Relaxed crystal structures

AlTiTaN4 (I4/mmm), relaxed in r2SCAN:
{"group": "I4/mmm", "cell": {"a": 4.13, "c": 17.005}, "sites": [["Al", "4c", 0, 0.5, 0], ["Ti", "4e", 0, 0, 0.1326], ["Ta", "4e", 0, 0, 0.3487], ["N", "2a", 0, 0, 0], ["N", "2b", 0, 0, 0.5], ["N", "4e", 0, 0, 0.2411], ["N", "8g", 0, 0.5, 0.1194]]}

AlTiTaN4 (P4122), relaxed in r2SCAN:
{"group": "P4_122", "cell": {"a": 6.009, "c": 8.487}, "sites": [["Ti", "4a", 0, 0.2397, 0], ["Ta", "4b", 0.5, 0.2399, 0], ["Al", "4c", 0.2512, 0.2512, 0.375], ["N", "8d", 0.9907, 0.2484, 0.2433], ["N", "8d", 0.514, 0.2493, 0.2449]]}

AlTiTaN4 (P2/m), relaxed in r2SCAN:
{"group": "P2/m", "cell": {"a": 5.086, "b": 3.031, "c": 5.164, "beta": 109.39}, "sites": [["Ta", "1a", 0, 0, 0], ["Al", "1e", 0.5, 0.5, 0], ["Ti", "1f", 0, 0.5, 0.5], ["N", "2n", 0.2301, 0.5, 0.2363], ["N", "2m", 0.2497, 0, 0.7582]]}

AlTiTaN4 (I-4m2), relaxed in r2SCAN:
{"group": "I-4m2", "cell": {"a": 4.125, "c": 8.611}, "sites": [["Ta", "2a", 0, 0, 0], ["Al", "2c", 0, 0.5, 0.25], ["Ti", "2d", 0, 0.5, 0.75], ["N", "4e", 0, 0, 0.2384], ["N", "4f", 0, 0.5, -0.0055]]}

AlTiTaN4 (Cmc21), relaxed in r2SCAN:
{"group": "Cmc2_1", "cell": {"a": 2.874, "b": 9.567, "c": 9.795}, "sites": [["Ta", "4a", 0, 0.376, 0.25], ["Al", "4a", 0, 0.1386, 0.0634], ["Ti", "4a", 0, 0.1159, 0.4227], ["N", "4a", 0, 0.5147, -0.0191], ["N", "4a", 0, 0.0329, 0.2365], ["N", "4a", 0, 0.2216, 0.6183], ["N", "4a", 0, 0.2311, 0.8791]]}

AlTiTaN4 (Pmc21), relaxed in r2SCAN:
{"group": "Pmc2_1", "cell": {"a": 3.014, "b": 5.149, "c": 8.758}, "sites": [["Al", "2a", 0, 0.7447, 0], ["Ta", "2b", 0.5, 0.8205, 0.3291], ["Ti", "2b", 0.5, 0.6837, 0.6676], ["N", "2b", 0.5, 1.0023, 0.043], ["N", "2b", 0.5, 0.4932, 0.9611], ["N", "2a", 0, 0.1157, 0.2944], ["N", "2a", 0, 0.3846, 0.7076]]}

AlTiTaN4 (C2/m), relaxed in r2SCAN:
{"group": "C2/m", "cell": {"a": 9.56, "b": 2.877, "c": 9.793, "beta": 90.33}, "sites": [["Ta", "4i", 0.6231, 0, 0.2374], ["Al", "4i", 0.8737, 0, 0.0628], ["Ti", "4i", 0.8723, 0, 0.4218], ["N", "2b", 0, 0.5, 0], ["N", "2d", 0, 0.5, 0.5], ["N", "4i", 0.966, 0, 0.2441], ["N", "4i", 0.7719, 0, 0.6268], ["N", "4i", 0.7765, 0, 0.8857]]}

AlTiTaN4 (Pnma), relaxed in r2SCAN:
{"group": "Pnma", "cell": {"a": 8.952, "b": 2.91, "c": 10.345}, "sites": [["Ta", "4c", 0.7541, 0.25, 0.6505], ["Al", "4c", 0.4148, 0.25, 0.1042], ["Ti", "4c", 0.4389, 0.25, 0.6263], ["N", "4c", 0.2108, 0.25, 0.1929], ["N", "4c", 0.1277, 0.25, 0.4605], ["N", "4c", 0.538, 0.25, 0.7848], ["N", "4c", 0.4048, 0.25, 0.4215]]}

AlTiTaN4 (Pnma), relaxed in r2SCAN:
{"group": "Pnma", "cell": {"a": 10.261, "b": 5.988, "c": 4.974}, "sites": [["Ti", "4a", 0, 0, 0], ["Ta", "4c", 0.2798, 0.25, 0.9734], ["Al", "4c", 0.093, 0.25, 0.44], ["N", "4c", 0.0914, 0.25, 0.8033], ["N", "4c", 0.4309, 0.25, 0.2435], ["N", "8d", 0.1651, 0.0087, 0.2533]]}

AlTiTaN4 (Imma), relaxed in r2SCAN:
{"group": "Imma", "cell": {"a": 5.934, "b": 12.135, "c": 8.495}, "sites": [["Ta", "4a", 0, 0, 0], ["Ta", "4e", 0, 0.25, 0.9565], ["Ti", "8g", 0.25, 0.1279, 0.25], ["Al", "8h", 0, 0.1187, 0.6208], ["N", "4e", 0, 0.25, 0.2401], ["N", "4e", 0, 0.25, 0.7356], ["N", "8h", 0, 0.0116, 0.2466], ["N", "16j", 0.2357, 0.1247, 0.004]]}

AlTiTaN4 (Imma), relaxed in r2SCAN:
{"group": "Imma", "cell": {"a": 5.962, "b": 6.058, "c": 8.491}, "sites": [["Ta", "4a", 0, 0, 0], ["Ti", "4c", 0.25, 0.25, 0.25], ["Al", "4e", 0, 0.25, 0.627], ["N", "8h", 0, 0.0129, 0.2438], ["N", "8i", 0.2392, 0.25, 0.0054]]}

AlTiTaN4 (Pmma), relaxed in r2SCAN:
{"group": "Pmma", "cell": {"a": 5.868, "b": 3.039, "c": 8.538}, "sites": [["Ti", "2a", 0, 0, 0], ["Ta", "2f", 0.25, 0.5, 0.7099], ["Al", "2e", 0.25, 0, 0.3645], ["N", "2f", 0.25, 0.5, 0.9927], ["N", "2f", 0.25, 0.5, 0.4878], ["N", "4i", 0.4836, 0, 0.7578]]}

AlTiTaN4 (I212121), relaxed in r2SCAN:
{"group": "I2_12_12_1", "cell": {"a": 5.974, "b": 12.033, "c": 8.506}, "sites": [["Ti", "4a", 0.5099, 0, 0.25], ["Ta", "4b", 0.25, 0.1268, 0], ["Ti", "4b", 0.25, 0.3811, 0], ["Ta", "4c", 0, 0.25, 0.7039], ["Al", "8d", -0.0013, 0.1191, 0.3677], ["N", "4c", 0, 0.25, 0.9917], ["N", "4c", 0, 0.25, 0.4835], ["N", "8d", -0.0015, 0.0101, 0.9973], ["N", "8d", 0.2348, 0.1241, 0.7548], ["N", "8d", 0.767, 0.1238, 0.7555]]}

AlTiTaN4 (Imma), relaxed in r2SCAN:
{"group": "Imma", "cell": {"a": 5.957, "b": 18.107, "c": 8.51}, "sites": [["Ti", "4a", 0, 0, 0], ["Ta", "8h", 0, 0.163, 0.9537], ["Ti", "8g", 0.25, 0.079, 0.25], ["Ta", "4c", 0.25, 0.25, 0.25], ["Al", "8h", 0, 0.0775, 0.6163], ["Al", "4e", 0, 0.25, 0.6151], ["N", "8h", 0, 0.1695, 0.2443], ["N", "8h", 0, 0.1639, 0.7337], ["N", "8h", 0, 0.008, 0.2472], ["N", "16j", 0.2337, 0.0822, 0.0067], ["N", "8i", 0.2315, 0.25, 0.0033]]}

AlTiTaN4 (Imma), relaxed in r2SCAN:
{"group": "Imma", "cell": {"a": 6.032, "b": 12.059, "c": 8.464}, "sites": [["Ti", "4a", 0, 0, 0], ["Ti", "4e", 0, 0.25, 0.9514], ["Ta", "8g", 0.25, 0.1226, 0.25], ["Al", "8h", 0, 0.1225, 0.6176], ["N", "4e", 0, 0.25, 0.2449], ["N", "4e", 0, 0.25, 0.7378], ["N", "8h", 0, 0.0096, 0.2488], ["N", "16j", 0.2339, 0.1227, 0.0056]]}

AlTiTaN4 (C2/m), relaxed in r2SCAN:
{"group": "I2/m", "cell": {"a": 5.971, "b": 12.038, "c": 8.505, "beta": 89.66}, "sites": [["Ta", "4g", 0, 0.1273, 0], ["Ti", "4h", 0.5, 0.1265, 0], ["Ti", "4e", 0.25, 0.25, 0.25], ["Ta", "4i", 0.7413, 0, 0.7044], ["Al", "8j", 0.7504, 0.1308, 0.3679], ["N", "4i", 0.7492, 0, 0.9917], ["N", "4i", 0.7488, 0, 0.4838], ["N", "8j", 0.7488, 0.24, 0.9973], ["N", "8j", 0.9834, 0.1258, 0.7548], ["N", "8j", 0.5155, 0.1266, 0.7554]]}

AlTiTaN4 (P21/c), relaxed in r2SCAN:
{"group": "P2_1/c", "cell": {"a": 8.701, "b": 6.483, "c": 5.519, "beta": 101.34}, "sites": [["Al", "4e", 0.1833, 0.1434, 0.4639], ["Ti", "4e", 0.1448, 0.6176, 0.4635], ["Ta", "4e", 0.4481, 0.6212, 0.2287], ["N", "4e", 0.1024, 0.1402, 0.1241], ["N", "4e", 0.1755, 0.6112, 0.1272], ["N", "4e", 0.3776, 0.5969, 0.5673], ["N", "4e", 0.4001, 0.1493, 0.5344]]}
